Relaxed structures: Pnma SrHfO3(101) on I4/mmm Ca2ZnN2(001)

1 cell of SrHfO3(101) on 5 of Ca2ZnN2(001), with [10-1] along [2-10]; the film is strained by −2.2% and −2.4% in the plane and +1.7% along its normal. The learned potential PET-MAD placed the film on the substrate, for up to three pairs of terminations. DFT then relaxed up to 6 Å on each side of the interface, with the rest of the substrate held and the rest of the film rigid, and the same atoms of each slab alone.

The interface (40 Ca, 20 Hf, 40 N, 60 O, 20 Sr and 20 Zn atoms), relaxed in r2SCAN+rVV10:
200
Lattice="3.5633 7.1265 0 -7.1265 3.5633 0 0 0 57.6" pbc="T T F"
Ca 0.001 0.002 6.988
Ca -3.562 3.565 6.988
Ca 0.001 3.565 6.988
Ca -3.562 7.128 6.988
Ca 0.001 7.128 6.988
N -1.784 1.784 7.23
N -5.347 5.347 7.23
N -1.784 5.347 7.23
N 1.78 5.347 7.23
N -1.784 8.911 7.23
Zn -1.78 1.784 9.056
Zn -5.344 5.347 9.056
Zn -1.78 5.347 9.056
Zn 1.783 5.347 9.056
Zn -1.78 8.91 9.056
N -1.779 1.78 10.876
N -5.343 5.343 10.876
N -1.779 5.343 10.876
N 1.784 5.343 10.876
N -1.779 8.906 10.876
Ca 0 -0.001 11.079
Ca -3.563 3.562 11.079
Ca 0 3.562 11.079
Ca -3.563 7.126 11.079
Ca 0 7.126 11.079
Ca -1.782 1.782 13.245
Ca -5.345 5.345 13.245
Ca -1.782 5.345 13.245
Ca 1.782 5.345 13.245
Ca -1.782 8.908 13.245
N 0 0 13.458
N -3.563 3.563 13.458
N 0 3.563 13.458
N -3.563 7.127 13.458
N 0 7.127 13.458
Zn 0 0 15.284
Zn -3.563 3.563 15.284
Zn 0 3.563 15.284
Zn -3.563 7.127 15.284
Zn 0 7.127 15.284
N 0 0 17.111
N -3.563 3.563 17.111
N 0 3.563 17.111
N -3.563 7.127 17.111
N 0 7.127 17.111
Ca -1.782 1.782 17.323
Ca -5.345 5.345 17.323
Ca -1.782 5.345 17.323
Ca 1.782 5.345 17.323
Ca -1.782 8.908 17.323
Ca 0 0 19.51
Ca -3.563 3.563 19.51
Ca 0 3.563 19.51
Ca -3.563 7.127 19.51
Ca 0 7.127 19.51
N -1.782 1.782 19.723
N -5.345 5.345 19.723
N -1.782 5.345 19.723
N 1.782 5.345 19.723
N -1.782 8.908 19.723
Zn -1.782 1.782 21.549
Zn -5.345 5.345 21.549
Zn -1.782 5.345 21.549
Zn 1.782 5.345 21.549
Zn -1.782 8.908 21.549
N -1.782 1.782 23.376
N -5.345 5.345 23.376
N -1.782 5.345 23.376
N 1.782 5.345 23.376
N -1.782 8.908 23.376
Ca 0 0 23.588
Ca -3.563 3.563 23.588
Ca 0 3.563 23.588
Ca -3.563 7.127 23.588
Ca 0 7.127 23.588
Ca -1.788 1.802 25.777
Ca -5.342 5.346 25.773
Ca -1.775 5.321 25.79
Ca 1.798 5.357 25.781
N -0.002 7.123 25.752
Ca -1.811 8.906 25.785
N -7.112 3.577 26.024
N 0.011 3.548 26.078
N -3.583 3.574 26.087
N -3.576 7.111 26.141
Zn -0.033 7.155 27.519
Zn 0.007 0.281 27.841
Zn 0.287 3.544 27.901
Zn -3.829 3.558 27.91
Zn -3.581 6.859 27.969
N -0.051 7.16 29.26
N -0.256 0.442 29.637
Ca -1.442 5.221 29.644
Ca 1.835 5.744 29.584
Ca -2.12 1.886 29.665
N -3.952 3.315 29.732
N 0.462 3.827 29.712
Ca -1.932 8.605 29.711
N -3.318 6.709 29.804
Ca -5.351 5.304 30.327
O 1.529 6.209 31.745
O -1.434 7.982 31.84
O -1.186 5.075 31.864
Hf -0.724 0.617 32.026
O -2.339 1.963 31.954
Hf -4.201 2.794 32.01
O -6.177 3.168 32.038
Hf 0.71 4.333 32.03
Hf -2.783 6.477 32.03
O 0.367 2.353 32.223
O -3.861 4.741 32.283
O -4.465 7.408 32.505
Sr 0.055 7.176 33.859
Sr -1.773 3.65 33.99
O -0.857 0.538 34.054
O -4.357 2.594 34.061
O 0.577 4.706 34.066
Sr -5.343 5.298 34.138
O -2.34 6.428 34.089
Sr -3.476 8.87 34.219
O -0.351 2.83 35.91
O -4.58 6.844 35.857
O -3.14 4.292 35.96
O 0.722 8.456 36.011
Hf 0.897 4.451 36.132
Hf -2.633 6.261 36.147
Hf -0.871 0.876 36.153
Hf -4.369 2.674 36.155
O -6.002 3.926 36.242
O 2.178 6.03 36.349
O -2.102 8.229 36.363
O -0.721 5.64 36.497
Sr -1.71 3.638 38.088
Sr 0.087 7.236 38.143
O -0.977 1.208 38.216
O -4.093 2.756 38.216
O 1.046 4.136 38.217
O -2.965 6.148 38.217
Sr -5.348 5.271 38.343
Sr -3.583 8.799 38.29
O -6.338 3.287 39.972
O 1.477 6.397 40.048
O -1.044 4.969 40.095
O -1.412 7.841 40.056
Hf -0.86 0.885 40.289
Hf -4.422 2.666 40.289
Hf 0.923 4.447 40.289
Hf -2.641 6.229 40.29
O 0.371 2.496 40.531
O -3.867 4.615 40.528
O -4.235 7.491 40.486
O -2.506 2.045 40.609
Sr 0.066 7.19 42.236
Sr -1.7 3.661 42.291
O -0.742 0.561 42.364
O -4.752 2.574 42.364
O 0.799 4.761 42.363
Sr -5.37 5.224 42.437
O -2.316 6.309 42.364
Sr -3.572 8.823 42.491
O -4.562 6.84 44.12
O -0.31 2.823 44.196
O -3.199 4.267 44.203
O 0.732 8.521 44.243
Hf -0.864 0.873 44.437
Hf -4.428 2.655 44.437
Hf 0.917 4.437 44.437
Hf -2.646 6.218 44.437
O -6.022 3.917 44.633
O 2.147 6.048 44.679
O -2.091 8.167 44.676
O -0.729 5.597 44.757
Sr -1.727 3.603 46.392
Sr 0.073 7.204 46.436
O -0.992 1.147 46.508
O -4.131 2.717 46.51
O 1.041 4.152 46.501
O -2.946 6.145 46.502
Sr -5.344 5.278 46.603
Sr -3.584 8.797 46.559
O -1.084 4.888 48.411
O 1.392 6.423 48.437
O -1.341 7.789 48.435
O -2.833 10.299 48.363
Hf -0.877 0.885 48.623
Hf -4.413 2.654 48.624
Hf 0.921 4.429 48.62
Hf -2.655 6.218 48.619
O 0.457 2.434 48.731
O -3.971 4.649 48.739
O -4.206 7.553 48.74
O -2.454 2.149 48.893
Sr 0.026 7.122 50.486
Sr -1.656 3.748 50.553
Sr -5.408 5.159 50.608
Sr -3.503 8.963 50.581
O -0.703 0.639 50.666
O -4.713 2.634 50.666
O 0.732 4.609 50.655
O -2.39 6.177 50.655

The strained slab of Pnma SrHfO3(101) alone (20 Hf, 60 O and 20 Sr atoms), relaxed in r2SCAN+rVV10:
100
Lattice="3.5633 7.1265 0 -7.1265 3.5633 0 0 0 33.6" pbc="T T F"
O -6.227 3.506 7.23
O -0.979 5.094 7.463
O 1.633 6.336 7.516
O -1.554 7.929 7.518
Hf -0.801 0.847 7.747
Hf -4.483 2.688 7.748
Hf 0.913 4.499 7.788
Hf -2.59 6.25 7.788
O -2.564 1.924 7.895
O 0.17 2.612 8.025
O -3.655 4.524 8.024
O -4.356 7.248 7.977
Sr -1.722 3.608 9.536
Sr 0.09 7.231 9.514
O -0.691 0.551 9.719
O -4.785 2.599 9.719
O 0.798 4.819 9.746
Sr -5.331 5.299 9.695
O -2.267 6.349 9.746
Sr -3.583 8.793 9.817
O -4.552 6.857 11.462
O -0.322 2.856 11.551
O -3.164 4.277 11.555
O 0.739 8.53 11.57
Hf -0.844 0.899 11.803
Hf -4.416 2.685 11.802
Hf 0.919 4.454 11.813
Hf -2.63 6.229 11.813
O -5.997 3.965 11.994
O 2.171 6.066 12.035
O -2.092 8.198 12.032
O -0.715 5.623 12.161
Sr -1.707 3.639 13.738
Sr 0.09 7.237 13.793
O -0.973 1.21 13.866
O -4.089 2.758 13.867
O 1.049 4.137 13.867
O -2.962 6.15 13.867
Sr -3.579 8.8 13.94
Sr -5.345 5.272 13.993
O -6.335 3.289 15.623
O -1.041 4.971 15.745
O 1.481 6.399 15.698
O -1.409 7.843 15.706
Hf -0.856 0.886 15.94
Hf -4.419 2.668 15.94
Hf 0.926 4.449 15.94
Hf -2.638 6.23 15.94
O -4.232 7.492 16.136
O 0.374 2.498 16.182
O -3.864 4.617 16.178
O -2.502 2.047 16.259
Sr -1.697 3.663 17.941
Sr 0.069 7.191 17.886
O -0.738 0.563 18.015
O -4.749 2.576 18.015
O 0.803 4.762 18.013
O -2.313 6.311 18.014
Sr -5.366 5.226 18.087
Sr -3.569 8.825 18.141
O -0.306 2.825 19.846
O -4.559 6.841 19.77
O -3.196 4.269 19.853
O 0.735 8.523 19.893
Hf -0.861 0.875 20.087
Hf -4.425 2.656 20.088
Hf 0.92 4.439 20.087
Hf -2.643 6.22 20.087
O -6.019 3.918 20.283
O 2.15 6.05 20.329
O -2.087 8.169 20.326
O -0.726 5.599 20.407
Sr -1.724 3.605 22.042
Sr 0.076 7.205 22.087
O -0.988 1.149 22.159
O -4.128 2.718 22.16
O 1.044 4.153 22.152
O -2.943 6.146 22.153
Sr -3.581 8.799 22.209
Sr -5.341 5.28 22.253
O -2.83 10.301 24.013
O -1.081 4.89 24.061
O 1.395 6.424 24.087
O -1.338 7.791 24.085
Hf -0.874 0.886 24.273
Hf -4.41 2.655 24.274
Hf 0.925 4.431 24.27
Hf -2.652 6.219 24.269
O 0.461 2.436 24.381
O -3.968 4.651 24.389
O -4.202 7.554 24.39
O -2.45 2.151 24.543
Sr 0.03 7.124 26.137
Sr -1.653 3.75 26.203
Sr -3.5 8.965 26.231
O -0.699 0.641 26.317
O -4.709 2.636 26.317
O 0.736 4.611 26.305
Sr -5.405 5.16 26.258
O -2.387 6.178 26.305

The interface (40 Ca, 20 Hf, 40 N, 60 O, 20 Sr and 20 Zn atoms), relaxed in r2SCAN+rVV10:
200
Lattice="3.5633 7.1265 0 -7.1265 3.5633 0 0 0 57.6" pbc="T T F"
Ca 0.001 0.002 6.685
Ca -3.562 3.565 6.685
Ca 0.001 3.565 6.685
Ca -3.562 7.128 6.685
Ca 0.001 7.128 6.685
N -1.784 1.784 6.927
N -5.347 5.347 6.927
N -1.784 5.347 6.927
N 1.78 5.347 6.927
N -1.784 8.911 6.927
Zn -1.78 1.784 8.753
Zn -5.344 5.347 8.753
Zn -1.78 5.347 8.753
Zn 1.783 5.347 8.753
Zn -1.78 8.91 8.753
N -1.779 1.78 10.573
N -5.343 5.343 10.573
N -1.779 5.343 10.573
N 1.784 5.343 10.573
N -1.779 8.906 10.573
Ca 0 -0.001 10.776
Ca -3.563 3.562 10.776
Ca 0 3.562 10.776
Ca -3.563 7.126 10.776
Ca 0 7.126 10.776
Ca -1.782 1.782 12.942
Ca -5.345 5.345 12.942
Ca -1.782 5.345 12.942
Ca 1.782 5.345 12.942
Ca -1.782 8.908 12.942
N 0 0 13.155
N -3.563 3.563 13.155
N 0 3.563 13.155
N -3.563 7.127 13.155
N 0 7.127 13.155
Zn 0 0 14.981
Zn -3.563 3.563 14.981
Zn 0 3.563 14.981
Zn -3.563 7.127 14.981
Zn 0 7.127 14.981
N 0 0 16.808
N -3.563 3.563 16.808
N 0 3.563 16.808
N -3.563 7.127 16.808
N 0 7.127 16.808
Ca -1.782 1.782 17.02
Ca -5.345 5.345 17.02
Ca -1.782 5.345 17.02
Ca 1.782 5.345 17.02
Ca -1.782 8.908 17.02
Ca 0 0 19.207
Ca -3.563 3.563 19.207
Ca 0 3.563 19.207
Ca -3.563 7.127 19.207
Ca 0 7.127 19.207
N -1.782 1.782 19.42
N -5.345 5.345 19.42
N -1.782 5.345 19.42
N 1.782 5.345 19.42
N -1.782 8.908 19.42
Zn -1.782 1.782 21.246
Zn -5.345 5.345 21.246
Zn -1.782 5.345 21.246
Zn 1.782 5.345 21.246
Zn -1.782 8.908 21.246
N -1.782 1.782 23.072
N -5.345 5.345 23.072
N -1.782 5.345 23.072
N 1.782 5.345 23.072
N -1.782 8.908 23.072
Ca 0 0 23.285
Ca -3.563 3.563 23.285
Ca 0 3.563 23.285
Ca -3.563 7.127 23.285
Ca 0 7.127 23.285
Ca -1.784 1.782 25.418
Ca -1.803 5.34 25.462
Ca -5.355 5.368 25.473
Ca 1.811 5.352 25.462
Ca -1.778 8.884 25.463
N -0.008 7.108 25.599
N -7.107 3.561 25.707
N -3.58 3.562 25.666
N 0.003 3.584 25.693
N -3.564 7.124 25.718
Zn 0.072 6.965 27.405
Zn -3.785 3.524 27.478
Zn -6.955 3.609 27.535
Zn -0.02 3.787 27.509
Zn -3.544 7.118 27.546
Ca -1.777 1.832 28.88
N 0.324 7.073 29.183
N -3.722 3.338 29.288
N -0.203 3.707 29.329
N 0.027 0.287 29.351
N -3.525 7.104 29.381
Ca 2.126 5.602 29.64
Ca -5.628 5.698 29.646
Ca -2.169 5.028 29.669
Ca -1.436 8.431 29.653
Sr -5.004 3.515 31.865
O -2.616 4.657 31.918
O 2.348 5.818 31.935
O -5.805 6.037 31.91
O -0.977 7.996 31.896
Sr -1.646 1.233 31.963
Sr 0.027 4.846 32.038
Sr -3.508 6.998 32.068
O -0.984 2.985 33.596
O -6.709 4.013 33.675
O -3.875 2.724 33.88
Hf -0.835 7.868 33.944
Hf 0.953 2.402 33.972
Hf -2.551 4.26 33.969
Hf 2.699 5.993 33.989
O -2.841 8.301 34.012
O -1.284 5.87 34.139
O 1.154 7.365 34.073
O 1.441 4.389 34.205
O -4.211 5.453 34.252
Sr -5.265 3.399 35.944
Sr -3.457 6.989 36.029
O 0.636 2.332 36.052
O -2.422 3.991 36.061
Sr 0.01 5.051 36.147
O 2.979 6.168 36.065
O -0.909 8.116 36.07
Sr -1.781 1.498 36.178
O 0.817 6.653 37.82
O -4.579 4.771 37.943
O -2.058 6.199 37.896
O -4.947 7.643 37.903
Hf 0.951 2.467 38.138
Hf -2.612 4.249 38.137
Hf 2.733 6.031 38.137
Hf -0.831 7.813 38.137
O -0.644 3.729 38.333
O -0.275 0.854 38.376
O -3.164 2.298 38.379
O -2.477 8.973 38.457
Sr -5.235 3.463 40.138
Sr -3.469 6.992 40.083
O -2.735 4.563 40.211
O 2.403 5.939 40.212
O -5.851 6.111 40.212
O -0.713 7.49 40.212
Sr -1.778 1.463 40.285
Sr 0.02 5.062 40.338
O -3.844 2.625 42.043
O -0.97 3.078 41.968
O -6.734 4.069 42.051
O -2.803 8.323 42.09
Hf 0.946 2.457 42.285
Hf -2.618 4.239 42.285
Hf 2.727 6.02 42.285
Hf -0.836 7.801 42.285
O 1.501 4.406 42.523
O -1.388 5.85 42.527
O 1.133 7.282 42.481
O -4.264 5.399 42.605
Sr -5.256 3.418 44.231
Sr -3.459 7.016 44.286
O 0.616 2.365 44.36
O -2.5 3.916 44.36
Sr -0.002 5.015 44.432
O -0.959 8.115 44.358
O -4.075 9.663 44.359
Sr -1.768 1.488 44.486
O 0.806 6.631 46.115
O -4.59 4.749 46.238
O -2.068 6.177 46.191
O -4.958 7.621 46.198
Hf 0.938 2.441 46.428
Hf -2.628 4.224 46.427
Hf 2.723 6.021 46.42
Hf -0.834 7.799 46.42
O -0.644 3.732 46.643
O -0.309 0.848 46.672
O -3.15 2.269 46.673
O -2.481 8.966 46.766
Sr -3.46 7.01 48.424
Sr -5.274 3.387 48.545
O -2.766 4.566 48.503
O 2.387 5.891 48.487
O -5.831 6.094 48.506
O -0.734 7.449 48.485
Sr -1.753 1.515 48.69
Sr 0.004 5.03 48.7
O 0.214 0.586 50.239
O -3.668 2.528 50.226
O -0.921 3.175 50.316
O -2.7 8.525 50.296
Hf -0.826 7.751 50.45
Hf 1.006 2.449 50.48
Hf -2.661 4.283 50.478
Hf 2.679 5.998 50.452
O 1.594 4.349 50.722
O -1.488 5.89 50.714
O 1.085 7.189 50.73
O -4.338 5.25 50.941

The strained slab of Pnma SrHfO3(101) alone (20 Hf, 60 O and 20 Sr atoms), relaxed in r2SCAN+rVV10:
100
Lattice="3.5633 7.1265 0 -7.1265 3.5633 0 0 0 33.6" pbc="T T F"
O 1.202 2.469 7.279
Sr -5.224 3.509 7.341
O -2.777 4.464 7.279
O 2.476 6.059 7.295
O -0.672 7.629 7.295
Sr -1.838 1.368 7.412
Sr -3.556 6.842 7.378
Sr 0.033 5.114 7.472
O -1.041 2.96 9.077
O -3.949 2.675 9.211
O -6.651 4.027 9.215
O -2.851 8.249 9.215
Hf 0.919 2.456 9.327
Hf -2.621 4.226 9.327
Hf 2.725 6.019 9.336
Hf -0.853 7.809 9.336
O 1.412 4.447 9.505
O -1.324 5.815 9.509
O 1.151 7.345 9.537
O -4.222 5.508 9.567
Sr -5.274 3.404 11.347
O 0.649 2.393 11.435
O -2.509 3.968 11.436
O 3.015 6.091 11.44
Sr -3.476 7.001 11.396
O -0.967 8.087 11.441
Sr -0.002 5.038 11.517
Sr -1.765 1.51 11.559
O 0.802 6.644 13.196
O -4.594 4.763 13.319
O -2.072 6.191 13.272
O -4.962 7.635 13.279
Hf 0.936 2.459 13.514
Hf -2.627 4.241 13.513
Hf 2.718 6.023 13.513
Hf -0.846 7.805 13.513
O -0.658 3.721 13.709
O -0.29 0.845 13.752
O -3.179 2.29 13.755
O -2.492 8.965 13.833
Sr -5.249 3.455 15.514
Sr -3.483 6.984 15.459
O 1.26 2.539 15.588
O -2.75 4.554 15.587
O 2.389 5.931 15.588
O -0.728 7.482 15.588
Sr -1.792 1.455 15.661
Sr 0.005 5.053 15.714
O -0.985 3.07 17.344
O -3.859 2.616 17.419
O -6.749 4.061 17.427
O -2.817 8.315 17.466
Hf 0.931 2.449 17.661
Hf -2.633 4.231 17.66
Hf 2.712 6.011 17.661
Hf -0.85 7.793 17.661
O 1.486 4.398 17.899
O -1.402 5.842 17.903
O 1.118 7.273 17.857
O -4.279 5.391 17.98
Sr -5.27 3.409 19.607
O 0.601 2.357 19.735
O -2.515 3.907 19.735
O 3.037 6.092 19.735
Sr -3.473 7.007 19.662
O -0.974 8.107 19.734
Sr -0.016 5.007 19.808
Sr -1.782 1.479 19.862
O 0.791 6.622 21.491
O -4.605 4.741 21.614
O -2.083 6.169 21.567
O -4.972 7.613 21.574
Hf 0.924 2.433 21.804
Hf -2.642 4.216 21.803
Hf 2.708 6.012 21.796
Hf -0.849 7.791 21.796
O -0.324 0.84 22.048
O -3.164 2.261 22.049
O -0.659 3.723 22.018
O -2.496 8.957 22.142
Sr -3.475 7.002 23.799
Sr -5.289 3.378 23.921
O -2.781 4.557 23.879
O 2.373 5.883 23.863
O -5.846 6.085 23.881
O -0.749 7.441 23.861
Sr -1.768 1.507 24.066
Sr -0.011 5.022 24.076
O 0.199 0.578 25.615
O -3.683 2.52 25.602
O -0.935 3.166 25.692
O -2.714 8.517 25.672
Hf 2.664 5.99 25.828
Hf -0.84 7.742 25.826
Hf 0.992 2.441 25.856
Hf -2.675 4.275 25.854
O 1.58 4.341 26.098
O -1.502 5.882 26.09
O 1.07 7.181 26.106
O -4.352 5.241 26.317
